Relaxed structures from a DFT study of an interstitial O2 molecule in amorphous In-Ga oxide (In:Ga = 1:2)

They can include metastable forms and reference structures, such as a clean host or a free molecule. Learned potentials proposed many of the starting structures, and made any amorphous part.

A periodic cell (Ga48In24O110, net moment 2 μB), relaxed in r2SCAN:
182
Lattice="13.1812 0 0 0 13.1812 0 0 0 13.1812" pbc="T T T"
O 5.901 10.754 0.024
O 8.128 8.627 0.153
In 1.275 8.716 0.19
In 3.729 10.852 0.224
Ga 8.22 0.547 0.257
O 1.608 1.901 0.544
O 2.814 4.47 0.467
O 7.94 5.388 0.639
Ga 9.755 8.729 0.95
O 8.52 12.064 0.949
O 8.791 2.143 0.986
In 7.14 3.471 0.955
O 5.306 7.6 0.962
Ga 4.837 0.587 1.073
In 11.982 6.49 1.062
O 3.285 12.735 1.102
O 1.668 10.589 1.411
Ga 10.482 11.8 1.426
O 5.312 5.056 1.509
Ga 6.875 11.329 1.504
In 7.275 7.224 1.579
Ga 0.721 12.145 1.675
O 4.498 2.266 1.782
In 10.75 2.154 1.875
O 12.283 11.334 2.042
O 9.39 7.323 2.085
O 2.144 8.115 2.078
Ga 2.304 4.872 2.174
O 10.087 10.078 2.184
Ga 1.242 2.06 2.328
O 12.709 2.833 2.297
O 0.549 5.627 2.331
O 12.492 8.075 2.313
O 4.178 10.113 2.294
O 5.744 12.585 2.354
O 10.443 0.136 2.479
O 11.052 5.117 2.545
O 7.28 9.938 2.557
O 5.364 5.063 2.736
In 4.291 7.884 2.788
O 1.067 0.315 2.936
O 6.863 3.205 2.994
Ga 12.079 9.778 3.027
Ga 2.34 9.981 3.131
O 2.126 3.37 3.252
Ga 12.623 4.407 3.259
O 3.269 5.989 3.257
Ga 0.872 7.512 3.28
O 6.234 7.404 3.43
Ga 4.655 11.499 3.447
Ga 9.9 6.216 3.494
Ga 8.712 10.13 3.639
In 4.985 2.559 3.737
O 10.29 2.335 3.945
O 0.639 9.559 3.923
O 8.267 5.662 4.12
O 2.894 11.662 4.055
Ga 9.656 0.372 4.168
O 7.968 1.088 4.321
O 3.341 8.907 4.391
In 8.274 3.348 4.457
O 8.734 8.572 4.647
O 11.194 9.992 4.623
O 8.769 11.731 4.56
Ga 1.727 12.969 4.62
O 10.893 6.968 4.812
Ga 7.447 7.218 4.751
O 5.882 11.345 4.808
O 5.153 0.793 4.899
O 1.105 6.702 4.894
Ga 6.845 12.999 4.95
O 12.471 4.36 5.08
O 4.536 3.933 5.21
In 2.892 5.366 5.212
O 0.333 12.193 5.496
Ga 11.262 2.958 5.584
O 2.443 1.11 5.691
O 12.717 1.731 5.657
Ga 10.431 8.598 5.666
O 9.712 4.011 5.807
O 10.39 0.203 5.89
In 12.511 6.322 5.949
In 13.043 10.163 5.902
Ga 3.103 8.657 6.161
Ga 12.186 13.164 6.341
O 7.261 3.302 6.37
O 3.75 6.909 6.373
Ga 4.077 0.753 6.494
O 6.864 7.516 6.5
O 12.122 8.403 6.562
In 1.093 2.449 6.848
Ga 5.503 3.615 6.758
O 1.978 4.351 6.755
O 1.651 9.531 6.845
In 5.62 10.999 6.827
In 9.354 11.69 6.752
O 7.27 12.633 6.783
O 9.423 9.57 6.976
O 11.626 11.348 7.163
Ga 5.33 6.806 7.334
O 4.481 9.313 7.263
Ga 8.922 3.397 7.383
O 5.038 1.983 7.467
O 4.333 12.436 7.529
O 10.893 2.824 7.578
Ga 7.987 8.655 7.646
O 5.205 5.02 7.878
O 0.062 6.418 7.891
O 10.476 7.045 7.943
O 12.284 0.621 8.097
O 8.764 1.665 8.144
O 7.094 10.226 8.13
In 6.79 1.021 8.26
Ga 1.266 5.12 8.312
Ga 12.086 7.85 8.44
O 2.048 1.535 8.489
Ga 10.47 1.04 8.584
O 0.252 3.574 8.572
Ga 1.452 9.889 8.685
O 8.56 4.597 8.754
O 12.827 9.596 8.897
O 1.783 11.699 8.921
O 8.058 7.507 9.007
Ga 11.596 11.064 9.026
O 9.939 12.379 8.962
Ga 11.704 3.518 9.069
O 5.217 7.358 9.114
Ga 4.292 8.956 9.142
Ga 9.554 6.166 9.232
In 0.644 0.19 9.398
O 2.344 5.614 9.644
O 2.578 8.852 9.595
Ga 6.733 11.103 9.731
In 3.671 12.143 9.697
O 6.631 2.5 9.824
O 10.994 4.969 9.859
In 4.421 5.272 9.898
O 4.986 10.509 9.897
O 6.628 12.896 9.878
O 4.198 0.925 9.986
O 11.071 2.044 10.142
Ga 2.828 2.124 10.082
Ga 7.589 3.963 10.217
O 12.01 7.569 10.334
Ga 7.033 7.028 10.429
O 10.642 10.14 10.406
O 12.41 12.189 10.395
O 6.401 5.314 10.59
O 3.434 3.584 11.029
O 8.83 6.43 11.04
O 1.407 1.268 11.112
O 7.894 10.618 11.06
In 9.595 11.871 11.076
In 5.767 1.348 11.309
In 12.218 5.792 11.292
Ga 11.66 8.98 11.423
O 0.342 4.199 11.542
O 6.086 8.243 11.482
O 8.808 3.622 11.649
Ga 10.019 2.199 11.669
O 3.908 6.266 11.719
O 2.993 11.982 11.724
O 9.029 0.62 11.753
In 2.064 5.361 11.82
O 13.158 9.855 12.142
Ga 12.662 11.633 12.139
Ga 7.01 9.611 12.311
In 0.098 2.364 12.416
Ga 9.17 5.334 12.458
Ga 4.548 7.73 12.498
O 3.963 1.371 12.59
O 5.818 3.263 12.6
O 3.221 8.983 12.647
Ga 2.367 0.306 12.685
O 0.518 6.771 12.753
O 10.901 11.725 12.791
O 10.954 5.314 12.879
O 11.325 2.131 12.987
O 11.076 8.214 13.016
Ga 4.022 3.166 13.09
O 0.507 12.791 13.127
O 6.416 0.549 13.158

A periodic cell (Ga48In24O110, net moment 2 μB), relaxed in HSE06:
182
Lattice="13.1812 0 0 0 13.1812 0 0 0 13.1812" pbc="T T T"
O 5.902 10.743 0.017
Ga 8.204 0.542 0.23
O 8.124 8.645 0.16
In 1.298 8.719 0.173
In 3.736 10.859 0.226
O 2.825 4.476 0.477
O 1.576 1.895 0.558
O 7.942 5.404 0.628
In 7.19 3.485 0.946
O 8.511 12.072 0.937
O 8.8 2.13 0.958
In 12.006 6.509 1.05
O 5.291 7.57 0.96
Ga 9.75 8.732 0.961
Ga 4.828 0.588 1.084
O 3.287 12.733 1.093
O 1.67 10.59 1.417
Ga 10.478 11.8 1.422
Ga 6.872 11.335 1.49
O 5.318 5.046 1.605
In 7.265 7.245 1.567
Ga 0.721 12.141 1.68
O 4.484 2.248 1.835
In 10.741 2.125 1.864
O 12.279 11.34 2.045
O 9.355 7.346 2.1
O 2.138 8.12 2.069
Ga 2.283 4.883 2.174
O 10.077 10.091 2.184
Ga 1.2 2.059 2.336
O 12.667 2.831 2.287
O 0.537 5.646 2.307
O 12.472 8.079 2.332
O 4.18 10.109 2.293
O 5.735 12.575 2.347
O 10.427 0.13 2.48
O 11.066 5.169 2.536
O 7.275 9.963 2.56
O 5.408 5.069 2.801
In 4.285 7.881 2.785
O 1.068 0.31 2.946
O 6.917 3.192 2.974
Ga 12.083 9.787 3.03
Ga 2.343 9.984 3.126
Ga 12.624 4.415 3.237
O 2.011 3.408 3.251
O 3.269 5.981 3.254
Ga 0.867 7.526 3.27
O 6.238 7.421 3.415
Ga 9.904 6.241 3.49
Ga 4.668 11.484 3.452
Ga 8.702 10.136 3.639
In 5.091 2.505 3.758
O 10.29 2.335 3.937
O 0.64 9.569 3.92
O 2.904 11.662 4.048
O 8.28 5.672 4.125
Ga 9.657 0.389 4.172
O 7.97 1.089 4.354
O 3.335 8.902 4.379
In 8.295 3.366 4.458
O 8.73 8.585 4.646
O 11.199 9.994 4.624
O 8.753 11.736 4.565
Ga 1.737 12.96 4.63
Ga 7.448 7.228 4.737
O 10.871 6.971 4.839
O 5.881 11.331 4.823
O 5.192 0.763 4.914
O 1.102 6.702 4.871
Ga 6.891 12.956 4.976
O 12.452 4.378 5.055
O 4.531 3.878 5.197
In 2.901 5.352 5.197
O 0.34 12.194 5.512
Ga 11.276 2.967 5.58
O 2.462 1.085 5.715
O 12.73 1.744 5.684
Ga 10.428 8.609 5.67
O 9.721 3.996 5.81
O 10.409 0.181 5.874
In 12.52 6.34 5.921
In 13.037 10.165 5.9
Ga 3.094 8.652 6.146
O 7.266 3.352 6.347
O 3.75 6.905 6.347
Ga 12.196 13.17 6.35
Ga 4.109 0.738 6.494
O 6.855 7.512 6.485
O 12.118 8.41 6.56
O 1.973 4.356 6.736
In 9.377 11.685 6.746
Ga 5.506 3.607 6.75
O 1.647 9.536 6.833
In 5.616 10.985 6.832
O 7.298 12.599 6.806
In 1.117 2.451 6.852
O 9.398 9.575 6.966
O 4.465 9.311 7.247
O 11.62 11.345 7.17
Ga 5.323 6.799 7.319
Ga 8.917 3.388 7.376
O 5.088 1.963 7.461
O 4.355 12.43 7.538
O 10.886 2.809 7.575
Ga 7.976 8.644 7.642
O 5.18 5.014 7.86
O 0.049 6.418 7.862
O 10.466 7.084 7.979
O 12.282 0.602 8.11
O 8.759 1.651 8.114
O 7.06 10.192 8.138
In 6.807 0.993 8.286
Ga 1.254 5.126 8.292
Ga 12.092 7.851 8.44
O 2.026 1.554 8.511
O 0.237 3.588 8.547
Ga 10.468 1.04 8.588
Ga 1.454 9.901 8.673
O 8.575 4.575 8.761
O 12.832 9.601 8.887
O 1.802 11.705 8.934
O 8.032 7.479 8.987
Ga 11.605 11.068 9.034
O 9.946 12.382 8.977
Ga 11.694 3.52 9.055
O 5.199 7.352 9.095
Ga 4.282 8.954 9.121
Ga 9.55 6.16 9.229
In 0.653 0.186 9.399
O 2.327 5.598 9.634
O 2.573 8.854 9.573
Ga 6.721 11.089 9.727
In 3.685 12.145 9.71
O 11.011 4.98 9.848
O 6.674 2.463 9.863
In 4.399 5.281 9.88
O 4.973 10.499 9.89
O 6.588 12.876 9.877
O 4.178 0.93 10.008
Ga 2.813 2.131 10.101
O 11.049 2.058 10.133
Ga 7.592 3.959 10.221
O 12.044 7.573 10.341
Ga 7.018 7.01 10.415
O 10.661 10.147 10.421
O 12.436 12.179 10.396
O 6.382 5.298 10.559
O 3.439 3.594 11.016
O 8.812 6.419 11.026
O 1.392 1.271 11.121
O 7.892 10.621 11.052
In 9.598 11.861 11.076
In 5.734 1.366 11.322
In 12.228 5.794 11.285
Ga 11.671 8.974 11.431
O 6.095 8.226 11.484
O 0.346 4.21 11.565
O 9.037 0.609 11.745
Ga 10.016 2.196 11.669
O 8.815 3.629 11.654
O 3.889 6.285 11.695
O 3.016 11.996 11.732
In 2.075 5.345 11.815
Ga 12.662 11.63 12.141
O 13.156 9.853 12.162
Ga 7.012 9.607 12.298
In 0.098 2.375 12.42
Ga 9.179 5.347 12.45
Ga 4.548 7.727 12.494
O 3.946 1.396 12.614
Ga 2.362 0.306 12.691
O 5.815 3.266 12.654
O 0.53 6.783 12.749
O 3.236 8.995 12.651
O 10.902 11.736 12.789
O 10.959 5.354 12.866
O 11.33 2.134 12.976
O 11.068 8.225 13.025
O 0.518 12.772 13.131
O 6.398 0.553 13.15
Ga 4.032 3.168 13.15

A periodic cell (Ga48In24O110, charge -1, net moment 1 μB), relaxed in r2SCAN:
182
Lattice="13.1812 0 0 0 13.1812 0 0 0 13.1812" pbc="T T T"
O 5.887 10.794 0.032
O 8.029 8.638 0.234
In 1.272 8.675 0.227
In 3.718 10.856 0.228
Ga 8.225 0.638 0.255
O 1.559 1.918 0.478
O 2.896 4.51 0.454
O 7.878 5.27 0.686
Ga 9.697 8.819 0.906
O 8.552 12.138 0.907
Ga 4.827 0.625 1.043
In 11.769 6.598 1.02
O 5.284 7.24 0.962
O 8.674 2.207 1.102
O 3.261 12.772 1.08
In 6.896 3.426 1.157
O 1.697 10.536 1.414
Ga 10.513 11.847 1.429
Ga 6.894 11.446 1.467
In 7.316 7.075 1.588
Ga 0.774 12.115 1.645
O 4.73 2.355 1.699
In 10.71 2.228 1.897
O 9.596 7.272 1.911
O 12.317 11.335 2.015
O 2.24 8.025 2.091
Ga 2.462 4.812 2.208
O 12.617 8.097 2.196
O 10.085 10.121 2.157
Ga 1.239 2.017 2.269
O 4.208 10.079 2.281
O 5.702 12.637 2.325
O 12.734 2.814 2.366
O 0.722 5.557 2.432
O 10.47 0.184 2.484
O 11.123 5.137 2.508
O 7.264 10.136 2.607
In 4.354 7.772 2.781
O 1.094 0.283 2.903
Ga 12.164 9.772 2.991
O 2.37 3.18 3.14
Ga 2.406 9.922 3.139
O 6.577 3.528 3.193
Ga 0.918 7.435 3.23
Ga 12.658 4.425 3.254
O 3.581 5.772 3.3
O 6.355 7.639 3.335
Ga 4.701 11.467 3.418
Ga 9.973 6.268 3.456
Ga 8.728 10.19 3.631
In 4.636 2.701 3.727
O 10.222 2.396 3.946
O 0.693 9.537 3.907
O 8.328 5.778 3.96
O 2.922 11.629 4.04
Ga 9.623 0.387 4.162
O 7.915 1.116 4.178
O 3.413 8.848 4.393
In 8.127 3.339 4.507
O 8.805 8.585 4.564
O 11.272 9.989 4.572
O 8.915 11.753 4.573
Ga 1.739 12.933 4.595
O 11.004 7.02 4.739
Ga 7.44 7.253 4.745
O 5.891 11.48 4.811
O 5.058 0.944 4.935
O 1.19 6.733 4.888
Ga 6.705 0.025 4.964
O 12.375 4.405 5.066
In 2.975 5.45 5.311
O 5.952 5.894 5.303
O 4.185 3.707 5.439
O 0.291 12.217 5.438
O 12.661 1.789 5.644
Ga 11.173 3.003 5.579
O 6.567 4.784 5.635
Ga 10.455 8.628 5.612
O 2.365 1.089 5.689
O 10.345 0.31 5.92
O 9.534 3.974 5.856
In 12.592 6.355 5.923
In 13.046 10.187 5.879
Ga 3.136 8.724 6.174
Ga 12.161 0.031 6.304
O 3.686 6.986 6.548
O 6.93 7.73 6.54
Ga 3.99 0.818 6.551
O 12.123 8.42 6.561
O 7.231 2.755 6.679
O 1.789 4.455 6.701
In 9.341 11.737 6.737
O 7.276 12.757 6.739
In 1.064 2.492 6.814
Ga 5.468 3.555 6.823
O 1.652 9.571 6.828
In 5.672 11.091 6.829
O 9.47 9.62 6.933
O 11.635 11.395 7.139
O 4.507 9.425 7.248
Ga 5.404 6.803 7.275
Ga 8.91 3.322 7.498
O 4.292 12.448 7.512
O 4.867 2.004 7.621
O 10.88 2.878 7.574
Ga 8.054 8.743 7.687
O 5.171 5.03 7.902
O 13.162 6.419 7.91
O 10.401 7.101 7.962
O 12.301 0.653 8.074
O 7.207 10.377 8.116
In 6.817 1.146 8.21
Ga 1.204 5.14 8.327
O 2.049 1.553 8.438
Ga 12.031 7.866 8.429
O 8.853 1.705 8.513
O 0.258 3.56 8.614
Ga 10.539 1.02 8.667
O 8.474 4.654 8.737
Ga 1.446 9.893 8.671
O 12.817 9.605 8.894
O 1.772 11.702 8.907
Ga 11.59 11.085 9.007
O 9.977 12.368 8.989
Ga 11.706 3.547 9.064
O 5.273 7.399 9.076
O 8.086 7.648 9.102
Ga 4.338 8.988 9.101
Ga 9.498 6.196 9.253
In 0.658 0.202 9.366
O 2.625 8.911 9.576
O 2.277 5.631 9.655
Ga 6.774 11.18 9.735
In 3.668 12.111 9.674
O 6.524 2.571 9.812
O 10.947 4.98 9.843
O 6.657 12.972 9.842
In 4.367 5.323 9.851
O 5.043 10.531 9.883
O 4.155 0.881 10.032
Ga 2.84 2.128 10.025
O 11.221 2.057 10.202
Ga 7.518 4.003 10.22
O 12.002 7.568 10.324
Ga 6.971 7.065 10.412
O 10.648 10.161 10.398
O 12.431 12.199 10.38
O 6.337 5.359 10.597
O 3.413 3.594 10.995
O 1.405 1.277 11.072
O 8.755 6.398 11.069
O 7.886 10.653 11.1
In 9.607 11.882 11.11
In 5.782 1.327 11.271
In 12.162 5.792 11.296
Ga 11.688 9.005 11.386
O 6.042 8.255 11.519
Ga 10.03 2.231 11.624
O 8.792 3.601 11.585
O 0.303 4.215 11.554
O 3.83 6.305 11.652
O 2.997 11.97 11.717
O 9.06 0.654 11.764
In 2.011 5.384 11.839
O 0.012 9.846 12.129
Ga 12.691 11.622 12.116
In 0.041 2.342 12.341
Ga 6.968 9.628 12.322
Ga 9.072 5.263 12.468
Ga 4.544 7.667 12.545
Ga 2.371 0.326 12.638
O 3.965 1.404 12.582
O 5.855 3.332 12.573
O 3.242 8.948 12.714
O 0.448 6.77 12.774
O 10.937 11.745 12.79
Ga 4.046 3.235 12.922
O 10.869 5.318 12.853
O 11.277 2.188 13.016
O 11.013 8.307 12.958
O 6.42 0.545 13.124
O 0.538 12.77 13.106

A periodic cell (Ga48In24O110, charge -1, net moment 1 μB), relaxed in HSE06:
182
Lattice="13.1812 0 0 0 13.1812 0 0 0 13.1812" pbc="T T T"
O 5.888 10.786 0.027
Ga 8.213 0.633 0.244
In 1.297 8.686 0.215
O 8.024 8.653 0.228
In 3.725 10.869 0.233
O 2.902 4.506 0.446
O 1.531 1.902 0.494
O 7.87 5.28 0.676
Ga 9.685 8.819 0.914
O 8.539 12.142 0.907
Ga 4.831 0.638 1.041
In 11.779 6.623 1.008
O 5.272 7.259 0.953
O 8.676 2.197 1.093
O 3.275 12.78 1.073
In 6.911 3.429 1.16
O 1.702 10.539 1.418
Ga 10.509 11.836 1.428
Ga 6.888 11.441 1.463
In 7.301 7.087 1.558
O 4.764 2.35 1.72
Ga 0.766 12.107 1.653
In 10.712 2.196 1.894
O 9.556 7.282 1.917
O 12.311 11.322 2.015
O 2.238 8.034 2.082
Ga 2.473 4.79 2.205
O 12.609 8.081 2.232
O 10.066 10.125 2.153
Ga 1.226 2.009 2.283
O 4.207 10.086 2.282
O 5.7 12.633 2.313
O 12.722 2.812 2.376
O 0.74 5.537 2.432
O 10.466 0.173 2.48
O 11.146 5.195 2.5
O 7.25 10.145 2.615
In 4.355 7.772 2.779
O 1.091 0.272 2.914
Ga 12.189 9.769 3.004
O 2.379 3.163 3.125
Ga 2.408 9.924 3.138
O 6.611 3.52 3.191
Ga 12.649 4.433 3.244
Ga 0.933 7.402 3.208
O 3.563 5.781 3.298
O 6.356 7.604 3.315
Ga 4.703 11.472 3.415
Ga 9.974 6.292 3.454
Ga 8.72 10.188 3.625
In 4.676 2.696 3.731
O 10.232 2.393 3.935
O 0.702 9.561 3.913
O 8.355 5.773 3.999
O 2.928 11.635 4.038
Ga 9.628 0.382 4.16
O 7.926 1.112 4.2
O 3.411 8.842 4.38
In 8.141 3.331 4.508
O 8.8 8.591 4.56
O 11.279 9.983 4.571
O 8.925 11.746 4.567
Ga 1.739 12.925 4.608
Ga 7.445 7.249 4.73
O 10.982 7.023 4.765
O 5.882 11.495 4.817
O 5.075 0.952 4.943
O 1.182 6.725 4.875
Ga 6.715 0.025 4.983
O 12.358 4.42 5.054
In 2.976 5.443 5.306
O 5.966 5.87 5.302
O 4.204 3.713 5.421
O 0.294 12.219 5.464
Ga 11.181 3.004 5.581
O 6.571 4.787 5.642
Ga 10.449 8.639 5.615
O 2.369 1.073 5.712
O 12.671 1.8 5.678
O 10.364 0.291 5.902
O 9.53 3.931 5.861
In 12.588 6.374 5.905
In 13.04 10.188 5.881
Ga 3.129 8.727 6.16
Ga 12.167 0.036 6.32
Ga 4.004 0.811 6.548
O 3.687 6.988 6.517
O 6.914 7.728 6.52
O 12.115 8.43 6.564
O 7.219 2.753 6.697
O 1.806 4.446 6.703
In 9.362 11.73 6.711
O 7.291 12.742 6.745
In 1.078 2.494 6.829
Ga 5.463 3.552 6.829
O 1.649 9.578 6.819
In 5.665 11.09 6.823
O 9.44 9.622 6.922
O 11.619 11.39 7.148
O 4.495 9.432 7.23
Ga 5.395 6.804 7.262
Ga 8.906 3.297 7.501
O 4.306 12.449 7.515
O 4.869 1.998 7.622
O 10.877 2.87 7.577
Ga 8.028 8.737 7.676
O 5.147 5.034 7.894
O 13.168 6.428 7.88
O 10.409 7.119 8
O 12.296 0.632 8.095
O 7.169 10.355 8.116
In 6.82 1.141 8.21
Ga 1.198 5.147 8.315
Ga 12.044 7.866 8.434
O 2.021 1.57 8.468
O 8.857 1.671 8.483
O 0.242 3.581 8.601
Ga 10.54 1.006 8.69
O 8.489 4.628 8.748
Ga 1.446 9.906 8.661
O 12.82 9.611 8.887
O 1.785 11.71 8.92
Ga 11.591 11.085 9.019
O 9.989 12.36 9.023
Ga 11.695 3.546 9.059
O 5.254 7.403 9.059
O 8.062 7.618 9.072
Ga 4.331 8.997 9.079
Ga 9.493 6.184 9.248
In 0.661 0.198 9.378
O 2.623 8.916 9.552
O 2.263 5.619 9.657
Ga 6.763 11.18 9.724
In 3.673 12.116 9.685
O 6.556 2.544 9.832
O 10.96 4.987 9.841
In 4.348 5.346 9.837
O 6.625 12.966 9.826
O 5.032 10.534 9.873
O 4.135 0.882 10.048
Ga 2.825 2.129 10.046
O 11.202 2.066 10.202
Ga 7.514 3.999 10.226
O 12.051 7.569 10.337
Ga 6.963 7.054 10.398
O 10.665 10.158 10.421
O 12.454 12.184 10.385
O 6.32 5.352 10.566
O 3.419 3.603 10.986
O 1.388 1.284 11.086
O 8.738 6.388 11.055
O 7.879 10.665 11.089
In 9.611 11.87 11.118
In 5.768 1.319 11.265
In 12.161 5.79 11.295
Ga 11.701 8.995 11.398
O 6.05 8.247 11.512
Ga 10.029 2.229 11.636
O 8.801 3.607 11.587
O 0.306 4.233 11.583
O 3.817 6.32 11.643
O 3.015 11.985 11.726
O 9.076 0.645 11.772
In 2.01 5.397 11.843
Ga 12.69 11.618 12.123
O 0.009 9.843 12.153
Ga 6.967 9.63 12.307
In 0.048 2.363 12.355
Ga 9.07 5.269 12.463
Ga 4.541 7.678 12.533
O 3.956 1.428 12.591
O 5.867 3.336 12.589
Ga 2.371 0.329 12.651
O 3.251 8.968 12.709
O 10.863 5.36 12.845
O 0.457 6.787 12.786
O 10.936 11.751 12.792
Ga 4.06 3.258 12.893
O 11.286 2.205 13.018
O 11.008 8.315 12.971
O 6.412 0.549 13.105
O 0.547 12.749 13.113

A periodic cell (Ga48In24O110, charge -2), relaxed in r2SCAN:
182
Lattice="13.1812 0 0 0 13.1812 0 0 0 13.1812" pbc="T T T"
O 5.891 10.78 0.027
Ga 8.225 0.633 0.249
O 8.032 8.632 0.229
In 1.27 8.662 0.232
In 3.722 10.844 0.223
O 1.563 1.907 0.467
O 2.877 4.506 0.468
O 7.887 5.284 0.687
Ga 9.697 8.814 0.911
O 8.548 12.125 0.884
Ga 4.822 0.611 1.036
In 11.77 6.582 1.038
O 5.29 7.246 0.961
O 8.677 2.207 1.085
In 6.918 3.439 1.142
O 3.255 12.756 1.068
O 1.695 10.529 1.412
Ga 10.504 11.842 1.432
Ga 6.899 11.431 1.463
In 7.318 7.083 1.609
Ga 0.779 12.111 1.645
O 4.657 2.335 1.689
In 10.704 2.225 1.901
O 9.593 7.269 1.921
O 12.317 11.341 2.018
O 2.239 8.021 2.09
Ga 2.425 4.821 2.217
O 12.616 8.103 2.188
O 10.089 10.114 2.16
Ga 1.236 2.018 2.256
O 12.736 2.824 2.334
O 4.21 10.081 2.282
O 5.703 12.628 2.308
O 0.684 5.568 2.419
O 10.442 0.18 2.472
O 11.095 5.127 2.521
O 7.279 10.124 2.599
In 4.357 7.752 2.789
O 1.099 0.284 2.898
Ga 12.153 9.774 2.985
O 2.338 3.189 3.143
Ga 2.411 9.918 3.137
O 6.533 3.54 3.151
Ga 0.914 7.445 3.237
Ga 12.64 4.418 3.252
O 3.56 5.771 3.289
O 6.354 7.655 3.343
Ga 4.705 11.471 3.419
Ga 9.944 6.267 3.473
In 4.62 2.721 3.712
Ga 8.72 10.162 3.661
O 0.69 9.537 3.9
O 10.283 2.359 3.951
O 8.291 5.758 3.952
O 2.923 11.629 4.035
Ga 9.616 0.443 4.168
O 7.91 1.169 4.182
O 3.41 8.839 4.389
In 7.981 3.507 4.599
O 8.787 8.539 4.568
O 11.263 9.973 4.569
O 8.909 11.757 4.565
Ga 1.741 12.934 4.595
O 11.004 6.997 4.742
Ga 7.335 7.168 4.809
O 5.906 11.496 4.799
O 5.055 0.942 4.902
O 1.203 6.729 4.879
Ga 6.719 0.052 4.953
O 12.386 4.393 5.066
In 3.054 5.463 5.33
O 4.16 3.664 5.447
O 5.823 5.934 5.367
O 0.286 12.216 5.424
Ga 11.171 2.99 5.564
Ga 10.439 8.605 5.606
O 2.372 1.085 5.69
O 12.676 1.787 5.657
O 9.549 3.967 5.849
O 6.643 4.81 5.839
O 10.348 0.305 5.929
In 12.613 6.346 5.915
In 13.035 10.184 5.875
Ga 3.137 8.73 6.175
Ga 12.167 0.034 6.308
Ga 4.015 0.841 6.532
O 3.643 7.008 6.609
O 6.964 7.772 6.58
O 12.121 8.411 6.551
O 7.282 2.711 6.708
O 1.792 4.481 6.689
In 9.339 11.736 6.722
O 7.285 12.772 6.731
In 1.087 2.513 6.799
Ga 5.507 3.586 6.799
O 1.648 9.585 6.814
In 5.694 11.111 6.819
O 9.496 9.629 6.934
O 11.652 11.396 7.142
Ga 5.437 6.716 7.189
O 4.503 9.47 7.221
Ga 8.93 3.321 7.506
O 4.305 12.467 7.499
O 4.905 2.015 7.595
O 10.886 2.87 7.577
Ga 8.075 8.761 7.695
O 5.062 4.995 7.927
O 13.167 6.424 7.906
O 10.406 7.096 7.961
O 12.303 0.646 8.083
O 7.241 10.413 8.108
In 6.833 1.156 8.218
Ga 1.218 5.152 8.321
O 2.05 1.565 8.436
Ga 12.035 7.864 8.422
O 8.869 1.719 8.577
O 0.266 3.571 8.602
Ga 10.549 1.016 8.68
O 8.486 4.663 8.74
Ga 1.461 9.886 8.66
O 12.829 9.598 8.892
O 1.786 11.697 8.902
O 5.322 7.389 9.028
Ga 11.599 11.08 9.006
O 9.989 12.362 8.998
Ga 11.718 3.546 9.062
Ga 4.371 8.968 9.05
O 8.139 7.715 9.151
Ga 9.506 6.206 9.264
In 0.672 0.196 9.355
O 2.658 8.903 9.542
O 2.254 5.638 9.678
Ga 6.782 11.186 9.73
In 3.69 12.109 9.653
O 6.529 2.581 9.824
O 10.958 4.976 9.845
O 6.651 12.976 9.846
In 4.354 5.324 9.857
O 5.058 10.521 9.857
O 4.154 0.886 10.02
Ga 2.838 2.133 10.026
O 11.247 2.059 10.215
Ga 7.525 4.015 10.216
O 12.001 7.563 10.322
Ga 6.943 7.077 10.358
O 10.658 10.157 10.401
O 12.448 12.189 10.378
O 6.337 5.365 10.591
O 3.399 3.589 11.013
O 1.406 1.264 11.068
O 8.753 6.384 11.062
O 7.889 10.656 11.1
In 9.611 11.877 11.111
In 5.774 1.339 11.27
In 12.169 5.788 11.301
Ga 11.686 8.993 11.39
O 6.036 8.253 11.508
Ga 10.031 2.231 11.62
O 8.791 3.599 11.591
O 0.296 4.201 11.564
O 3.828 6.3 11.659
O 3.013 11.959 11.702
O 9.066 0.65 11.761
In 2.012 5.362 11.845
O 0.012 9.834 12.133
Ga 12.692 11.611 12.114
In 0.033 2.324 12.334
Ga 6.973 9.615 12.311
Ga 9.076 5.269 12.465
Ga 4.548 7.664 12.543
Ga 2.373 0.309 12.623
O 3.965 1.386 12.569
O 5.833 3.336 12.592
O 3.238 8.94 12.713
O 0.447 6.761 12.775
O 10.94 11.737 12.791
O 10.873 5.315 12.857
O 11.273 2.177 13.017
Ga 4.029 3.208 12.977
O 11.01 8.294 12.962
O 6.42 0.554 13.121
O 0.543 12.758 13.1
